Relaxed structures: R-3m RbErS2(0001) on Ibam Ba2ZnBi2(110)

8 cells of RbErS2(0001) on 2 of Ba2ZnBi2(110), with [1-100] along [001]; the film is strained by +2.4% and +0.9% in the plane and −1.4% along its normal. The learned potential PET-MAD placed the film on the substrate, for up to three pairs of terminations. DFT then relaxed up to 6 Å on each side of the interface, with the rest of the substrate held and the rest of the film rigid, and the same atoms of each slab alone.

The interface (32 Ba, 32 Bi, 24 Er, 24 Rb, 48 S and 16 Zn atoms), relaxed in r2SCAN+rVV10:
176
Lattice="7.094 0 0 0 16.1349 0 0 0 61.44" pbc="T T F"
Ba 3.542 1.131 6.52
Ba 7.089 9.199 6.52
Bi 7.091 1.103 6.982
Bi 3.544 9.17 6.982
Ba 7.093 4.511 8.142
Ba 3.546 12.579 8.142
Bi 3.542 3.931 8.437
Bi 7.089 11.999 8.437
Zn 1.706 1.845 9.135
Zn 5.381 1.844 9.134
Zn 1.834 9.911 9.134
Zn 5.253 9.913 9.135
Bi 7.091 7.771 9.724
Bi 3.544 15.839 9.724
Ba 3.545 7.163 10.07
Ba 7.092 15.231 10.07
Bi 7.091 2.594 11.234
Bi 3.544 10.661 11.234
Ba 3.547 2.62 11.899
Ba 0 10.687 11.899
Ba 0 5.844 12.833
Ba 3.547 13.912 12.833
Bi 3.547 5.857 13.526
Bi 0 13.924 13.526
Ba 0 1.25 14.597
Ba 3.547 9.318 14.597
Bi 3.547 0.684 14.995
Bi 0 8.751 14.995
Zn 1.774 6.613 15.622
Zn 5.321 6.613 15.622
Zn 1.774 14.68 15.622
Zn 5.321 14.68 15.622
Bi 0 4.474 16.25
Bi 3.547 12.541 16.25
Ba 3.547 3.907 16.648
Ba 0 11.975 16.648
Bi 3.547 7.368 17.719
Bi 0 15.436 17.719
Ba 0 7.381 18.411
Ba 3.547 15.448 18.411
Ba 0 2.538 19.346
Ba 3.547 10.605 19.346
Bi 3.547 2.55 20.038
Bi 0 10.618 20.038
Ba 3.547 6.011 21.109
Ba 0 14.079 21.109
Bi 0 5.445 21.508
Bi 3.547 13.512 21.508
Zn 1.774 3.306 22.135
Zn 5.321 3.306 22.135
Zn 1.774 11.374 22.135
Zn 5.321 11.374 22.135
Bi 0 1.168 22.762
Bi 3.547 9.235 22.762
Ba 3.547 0.601 23.161
Ba 0 8.669 23.161
Bi 3.547 4.062 24.232
Bi 0 12.13 24.232
Ba 0 4.075 24.924
Ba 3.547 12.142 24.924
Ba 3.547 7.299 25.858
Ba 0 15.366 25.858
Bi 7.026 7.337 26.385
Bi 3.571 15.473 26.486
Ba 3.625 2.661 27.747
Ba 0.158 10.637 27.672
Bi 3.705 10.257 28.036
Bi 0.074 2.185 28.198
Zn 1.726 0.038 28.797
Zn 5.333 8.111 28.754
Zn 5.554 0.067 28.88
Ba 0.189 5.527 29.156
Ba 3.658 13.524 29.179
Zn 2.355 8.264 29.267
Bi 0.094 13.945 29.42
Bi 3.735 5.887 29.54
Bi 3.608 0.617 30.748
Bi 0.123 8.709 30.706
Ba 0.151 0.39 32.167
Rb 4.323 3.629 32.509
Rb 7.006 11.76 32.499
Ba 4.325 8.12 32.571
Rb 0.967 5.769 32.697
Rb 3.363 13.719 32.703
S 5.678 1.726 34.746
S 5.557 5.875 34.706
S 2.069 3.765 34.817
S 2.117 7.837 34.82
S 5.574 9.868 34.829
S 5.644 13.872 34.847
S 2.011 15.833 34.791
S 2.061 11.861 34.916
Er 3.253 1.735 36.167
Er 6.812 3.753 36.21
Er 6.796 7.844 36.23
Er 3.252 5.794 36.263
Er 3.244 9.86 36.288
Er 6.804 11.875 36.313
Er 3.249 13.873 36.335
Er 6.803 15.875 36.271
S 4.461 3.763 37.627
S 0.872 5.803 37.639
S 0.912 1.78 37.658
S 4.459 7.806 37.687
S 0.878 9.816 37.7
S 4.446 11.859 37.735
S 0.893 13.881 37.744
S 4.432 15.913 37.685
Rb 5.638 1.77 40.033
Rb 2.091 3.787 40.033
Rb 5.638 5.804 40.033
Rb 2.091 7.821 40.033
Rb 5.638 9.838 40.033
Rb 2.091 11.855 40.033
Rb 5.638 13.872 40.033
Rb 2.091 15.889 40.033
S 3.269 1.771 42.353
S 6.816 3.787 42.353
S 3.269 5.804 42.353
S 6.816 7.821 42.353
S 3.269 9.838 42.353
S 6.816 11.855 42.353
S 3.269 13.872 42.353
S 6.816 15.889 42.353
Er 0.909 1.771 43.786
Er 4.456 3.787 43.786
Er 0.909 5.804 43.786
Er 4.456 7.821 43.786
Er 0.909 9.838 43.786
Er 4.456 11.855 43.786
Er 0.909 13.872 43.786
Er 4.456 15.889 43.786
S 5.642 1.77 45.219
S 2.095 3.787 45.219
S 5.642 5.804 45.219
S 2.095 7.821 45.219
S 5.642 9.838 45.219
S 2.095 11.854 45.219
S 5.642 13.871 45.219
S 2.095 15.888 45.219
Rb 3.274 1.77 47.539
Rb 6.821 3.787 47.539
Rb 3.274 5.804 47.539
Rb 6.821 7.821 47.539
Rb 3.274 9.838 47.539
Rb 6.821 11.855 47.539
Rb 3.274 13.872 47.539
Rb 6.821 15.889 47.539
S 0.903 1.77 49.842
S 4.484 3.787 49.842
S 0.903 5.804 49.842
S 4.484 7.821 49.842
S 0.903 9.838 49.842
S 4.484 11.855 49.842
S 0.903 13.871 49.842
S 4.484 15.889 49.842
Er 5.634 1.766 51.347
Er 2.13 3.784 51.294
Er 5.634 5.8 51.347
Er 2.13 7.817 51.294
Er 5.634 9.834 51.347
Er 2.13 11.851 51.294
Er 5.634 13.867 51.347
Er 2.13 15.885 51.294
S 3.288 1.77 52.767
S 6.858 3.785 52.792
S 3.288 5.803 52.767
S 6.858 7.819 52.792
S 3.288 9.837 52.767
S 6.858 11.853 52.792
S 3.288 13.871 52.767
S 6.858 15.887 52.792
Rb 0.969 1.767 54.835
Rb 0.969 5.801 54.835
Rb 0.969 9.834 54.835
Rb 0.969 13.868 54.835

The strained slab of R-3m RbErS2(0001) alone (24 Er, 24 Rb and 48 S atoms), relaxed in r2SCAN+rVV10:
96
Lattice="7.094 0 0 0 16.1349 0 0 0 35.84" pbc="T T F"
Rb 0.842 1.78 6.964
Rb 0.842 5.814 6.964
Rb 0.842 9.848 6.964
Rb 0.842 13.882 6.964
S 5.615 1.781 8.978
S 2.054 3.797 8.954
S 5.615 5.814 8.978
S 2.054 7.831 8.954
S 5.615 9.848 8.978
S 2.054 11.865 8.954
S 5.615 13.882 8.978
S 2.054 15.899 8.954
Er 3.278 1.78 10.376
Er 6.772 3.797 10.423
Er 3.278 5.814 10.376
Er 6.772 7.831 10.423
Er 3.278 9.848 10.376
Er 6.772 11.865 10.423
Er 3.278 13.882 10.376
Er 6.772 15.898 10.423
S 0.908 1.781 11.835
S 4.422 3.797 11.835
S 0.908 5.814 11.835
S 4.422 7.831 11.835
S 0.908 9.848 11.835
S 4.422 11.865 11.835
S 0.908 13.882 11.835
S 4.422 15.899 11.835
Rb 5.635 1.781 14.167
Rb 2.088 3.798 14.167
Rb 5.635 5.814 14.167
Rb 2.088 7.831 14.167
Rb 5.635 9.848 14.167
Rb 2.088 11.865 14.167
Rb 5.635 13.882 14.167
Rb 2.088 15.899 14.167
S 3.266 1.781 16.486
S 6.813 3.798 16.486
S 3.266 5.815 16.486
S 6.813 7.832 16.486
S 3.266 9.848 16.486
S 6.813 11.865 16.486
S 3.266 13.882 16.486
S 6.813 15.899 16.486
Er 0.906 1.781 17.919
Er 4.453 3.798 17.919
Er 0.906 5.815 17.919
Er 4.453 7.832 17.919
Er 0.906 9.848 17.919
Er 4.453 11.865 17.919
Er 0.906 13.882 17.919
Er 4.453 15.899 17.919
S 5.638 1.78 19.352
S 2.091 3.797 19.352
S 5.638 5.814 19.352
S 2.091 7.831 19.352
S 5.638 9.848 19.352
S 2.091 11.865 19.352
S 5.638 13.882 19.352
S 2.091 15.898 19.352
Rb 3.271 1.781 21.673
Rb 6.817 3.798 21.673
Rb 3.271 5.814 21.673
Rb 6.817 7.831 21.673
Rb 3.271 9.848 21.673
Rb 6.817 11.865 21.673
Rb 3.271 13.882 21.673
Rb 6.817 15.899 21.673
S 0.9 1.781 23.976
S 4.481 3.798 23.976
S 0.9 5.814 23.976
S 4.481 7.831 23.976
S 0.9 9.848 23.976
S 4.481 11.865 23.976
S 0.9 13.882 23.976
S 4.481 15.899 23.976
Er 2.127 3.794 25.427
Er 2.127 7.828 25.427
Er 2.127 11.862 25.427
Er 2.127 15.895 25.427
Er 5.63 1.776 25.48
Er 5.63 5.81 25.48
Er 5.63 9.844 25.48
Er 5.63 13.878 25.48
S 3.285 1.78 26.901
S 6.855 3.796 26.926
S 3.285 5.814 26.901
S 6.855 7.83 26.926
S 3.285 9.848 26.901
S 6.855 11.863 26.926
S 3.285 13.881 26.901
S 6.855 15.897 26.926
Rb 0.966 1.777 28.968
Rb 0.966 5.811 28.968
Rb 0.966 9.844 28.968
Rb 0.966 13.878 28.968
